Relaxed surfaces of SrAs2O6 (P-31m)

Miller indices refer to the conventional cell with roughly a = 4.9 Å, c = 5.5 Å. A slab's termination, or an adsorbate's site, needn't be the most stable one. Unless it was free, the lattice is the bulk crystal's, which may come from another functional.

A (0001) slab with CO added as an adsorbate (16 As, 1 C, 49 O and 8 Sr atoms), relaxed in r2SCAN with the first 22 atoms held:
74
Lattice="4.8712 8.4371 0 -4.8712 8.4371 0 0 0 26.3229" pbc="T T F"
Sr -4.864 8.434 6.877
Sr -0.004 8.435 6.876
O -3.396 5.88 8.116
O 1.477 5.878 8.119
O -2.923 8.438 8.079
O 1.936 8.438 8.084
O -3.392 10.996 8.117
O 1.48 10.999 8.12
O -0.596 4.218 8.176
O -0.947 6.807 8.152
O 3.92 6.81 8.15
O -0.944 10.065 8.153
O 3.924 10.062 8.151
O -0.596 12.655 8.176
As 0.011 2.848 9.163
As 0.009 5.587 9.165
As -2.452 6.992 9.193
As 2.417 6.993 9.194
As -2.45 9.883 9.193
As 2.42 9.882 9.194
As 0.013 11.287 9.165
As 0.008 14.026 9.164
O 0.916 1.601 10.214
O -1.495 2.598 10.226
O 0.6 4.218 10.24
O -1.5 5.836 10.226
O 0.913 6.834 10.217
O -1.884 8.437 10.187
O 2.985 8.436 10.189
O 0.916 10.041 10.218
O -1.497 11.037 10.226
O 0.6 12.658 10.241
O -1.498 14.275 10.226
O 0.913 15.276 10.213
Sr -2.405 4.217 11.923
Sr -0.038 8.435 11.91
Sr 4.829 8.439 11.91
Sr -2.401 12.657 11.923
O 1.507 2.611 13.61
O -0.558 4.221 13.642
O -3.355 5.819 13.622
O 1.518 5.821 13.62
O -0.94 6.818 13.611
O 3.929 6.824 13.611
O -3.035 8.432 13.585
O 1.825 8.436 13.6
O -0.944 10.059 13.601
O 3.919 10.058 13.606
O 1.511 11.055 13.621
O -0.557 12.66 13.644
As 0.003 2.777 14.633
As 0.015 5.661 14.641
As 0.005 11.217 14.64
As 0.008 14.103 14.644
As -2.449 7.064 14.669
As 2.421 7.067 14.676
As -2.45 9.806 14.653
As 2.412 9.808 14.673
O 0.94 1.637 15.697
O -1.497 2.595 15.683
O 0.495 4.208 15.744
O -1.49 5.844 15.685
O -3.915 6.779 15.719
O 0.953 6.773 15.721
O -1.848 8.442 15.655
O 3.022 8.442 15.664
O 0.944 10.1 15.719
O -1.509 11.034 15.671
O -1.492 14.286 15.686
O 0.484 12.657 15.753
Sr 2.422 4.213 16.989
Sr 2.421 12.66 16.963
C -3.287 10.038 18.243
O -3.561 8.981 18.514

A (0001) slab with H2O added as an adsorbate (16 As, 2 H, 49 O and 8 Sr atoms), relaxed in r2SCAN with the first 22 atoms held:
75
Lattice="4.8712 8.4371 0 -4.8712 8.4371 0 0 0 26.3229" pbc="T T F"
Sr -4.864 8.434 6.877
Sr -0.004 8.435 6.876
O -3.396 5.88 8.116
O 1.477 5.878 8.119
O -2.923 8.438 8.079
O 1.936 8.438 8.084
O -3.392 10.996 8.117
O 1.48 10.999 8.12
O -0.596 4.218 8.176
O -0.947 6.807 8.152
O 3.92 6.81 8.15
O -0.944 10.065 8.153
O 3.924 10.062 8.151
O -0.596 12.655 8.176
As 0.011 2.848 9.163
As 0.009 5.587 9.165
As -2.452 6.992 9.193
As 2.417 6.993 9.194
As -2.45 9.883 9.193
As 2.42 9.882 9.194
As 0.013 11.287 9.165
As 0.008 14.026 9.164
O 0.916 1.6 10.213
O -1.496 2.6 10.224
O 0.603 4.218 10.239
O -1.5 5.836 10.226
O 0.912 6.836 10.217
O -1.886 8.437 10.188
O 2.987 8.437 10.188
O 0.916 10.043 10.218
O -1.496 11.036 10.227
O 0.597 12.658 10.241
O -1.498 14.275 10.226
O 0.913 15.273 10.213
Sr -2.418 4.213 11.92
Sr -0.043 8.443 11.912
Sr 4.841 8.433 11.909
Sr -2.396 12.66 11.924
O -0.55 4.233 13.6
O -3.348 5.82 13.632
O 1.528 5.83 13.612
O -0.93 6.83 13.621
O 3.941 6.83 13.616
O -3.024 8.431 13.594
O 1.819 8.434 13.596
O -0.943 10.066 13.621
O 3.903 10.066 13.566
O -3.364 11.03 13.599
O 1.494 11.056 13.618
O -0.559 12.668 13.663
As -0.009 2.784 14.58
As 0.027 5.66 14.632
As -2.438 7.063 14.68
As 2.433 7.07 14.674
As -2.443 9.806 14.662
As 2.4 9.813 14.654
As -0.002 11.23 14.664
As 0.018 14.108 14.659
O -1.498 2.606 15.639
O 0.897 1.613 15.665
O 0.515 4.194 15.695
O -1.479 5.831 15.683
O -3.904 6.787 15.729
O 0.967 6.76 15.725
O -1.849 8.446 15.673
O 3.024 8.457 15.653
O 0.942 10.103 15.724
O -1.535 11.053 15.687
O -1.48 14.3 15.693
O 0.504 12.661 15.768
Sr -2.399 4.187 16.986
Sr 2.395 4.265 17.039
H 0.801 2.013 17.158
O 0.867 2.426 18.097
H -3.858 10.097 18.658

A (0001) slab with H2O added as an adsorbate (16 As, 2 H, 49 O and 8 Sr atoms), relaxed in r2SCAN with the first 22 atoms held:
75
Lattice="4.8712 8.4371 0 -4.8712 8.4371 0 0 0 26.3229" pbc="T T F"
Sr -4.864 8.434 6.877
Sr -0.004 8.435 6.876
O -3.396 5.88 8.116
O 1.477 5.878 8.119
O -2.923 8.438 8.079
O 1.936 8.438 8.084
O -3.392 10.996 8.117
O 1.48 10.999 8.12
O -0.596 4.218 8.176
O -0.947 6.807 8.152
O 3.92 6.81 8.15
O -0.944 10.065 8.153
O 3.924 10.062 8.151
O -0.596 12.655 8.176
As 0.011 2.848 9.163
As 0.009 5.587 9.165
As -2.452 6.992 9.193
As 2.417 6.993 9.194
As -2.45 9.883 9.193
As 2.42 9.882 9.194
As 0.013 11.287 9.165
As 0.008 14.026 9.164
O 0.916 1.6 10.213
O -1.497 2.6 10.224
O 0.604 4.218 10.239
O -1.501 5.836 10.226
O 0.912 6.836 10.217
O -1.886 8.437 10.188
O 2.987 8.437 10.188
O 0.916 10.042 10.218
O -1.496 11.036 10.227
O 0.597 12.658 10.241
O -1.498 14.275 10.226
O 0.913 15.273 10.213
Sr -2.418 4.214 11.92
Sr -0.042 8.444 11.912
Sr 4.841 8.432 11.909
Sr -2.396 12.66 11.925
O -0.55 4.233 13.598
O -3.347 5.822 13.631
O 1.528 5.829 13.611
O -0.93 6.832 13.621
O 3.942 6.829 13.617
O -3.025 8.433 13.597
O 1.82 8.432 13.596
O -0.943 10.066 13.622
O 3.905 10.064 13.566
O -3.363 11.032 13.601
O 1.494 11.054 13.616
O -0.557 12.668 13.664
As -0.009 2.785 14.579
As 0.027 5.661 14.63
As -2.438 7.064 14.681
As 2.434 7.068 14.675
As -2.442 9.807 14.664
As 2.401 9.811 14.653
As 0 11.23 14.665
As 0.02 14.108 14.66
O -1.5 2.605 15.637
O 0.898 1.618 15.669
O 0.512 4.196 15.694
O -1.479 5.832 15.682
O -3.904 6.789 15.729
O 0.968 6.759 15.725
O -1.848 8.447 15.674
O 3.025 8.456 15.653
O 0.944 10.102 15.723
O -1.533 11.055 15.689
O -1.478 14.298 15.694
O 0.51 12.661 15.768
Sr -2.392 4.187 16.987
Sr 2.391 4.265 17.036
H 0.785 2.027 17.159
O 0.83 2.445 18.096
H 0.944 1.684 18.67

A (0001) slab (16 As, 48 O and 8 Sr atoms), relaxed in r2SCAN with the first 22 atoms held:
72
Lattice="4.8712 8.4371 0 -4.8712 8.4371 0 0 0 26.3229" pbc="T T F"
Sr -4.864 8.434 6.877
Sr -0.004 8.435 6.876
O -3.396 5.88 8.116
O 1.477 5.878 8.119
O -2.923 8.438 8.079
O 1.936 8.438 8.084
O -3.392 10.996 8.117
O 1.48 10.999 8.12
O -0.596 4.218 8.176
O -0.947 6.807 8.152
O 3.92 6.81 8.15
O -0.944 10.065 8.153
O 3.924 10.062 8.151
O -0.596 12.655 8.176
As 0.011 2.848 9.163
As 0.009 5.587 9.165
As -2.452 6.992 9.193
As 2.417 6.993 9.194
As -2.45 9.883 9.193
As 2.42 9.882 9.194
As 0.013 11.287 9.165
As 0.008 14.026 9.164
O 0.916 1.6 10.213
O -1.496 2.599 10.225
O 0.6 4.218 10.241
O -1.5 5.836 10.226
O 0.913 6.835 10.217
O -1.885 8.437 10.187
O 2.985 8.437 10.188
O 0.916 10.041 10.218
O -1.497 11.037 10.226
O 0.601 12.658 10.241
O -1.498 14.275 10.226
O 0.912 15.276 10.212
Sr -2.402 4.215 11.923
Sr -0.042 8.439 11.911
Sr 4.832 8.438 11.91
Sr -2.402 12.657 11.923
O -0.558 4.22 13.645
O -3.356 5.821 13.617
O 1.514 5.82 13.619
O -0.944 6.82 13.609
O 3.925 6.819 13.606
O -3.043 8.438 13.593
O 1.826 8.437 13.594
O -0.945 10.057 13.608
O 3.925 10.056 13.607
O -3.358 11.055 13.618
O 1.514 11.054 13.618
O -0.557 12.656 13.644
As 0.009 2.774 14.638
As 0.009 5.664 14.64
As 0.009 11.212 14.64
As 0.01 14.102 14.638
As -2.453 7.069 14.67
As 2.418 7.068 14.669
As -2.453 9.808 14.67
As 2.417 9.807 14.669
O 0.95 1.661 15.716
O -1.495 2.591 15.681
O -1.496 5.847 15.682
O 0.952 6.776 15.718
O -1.848 8.439 15.66
O 3.024 8.438 15.658
O 0.951 10.1 15.717
O -1.496 11.03 15.682
O -1.494 14.285 15.682
O 0.95 15.216 15.715
O 0.482 4.219 15.754
O 0.486 12.658 15.751
Sr 2.424 4.222 16.955
Sr 2.426 12.654 16.954
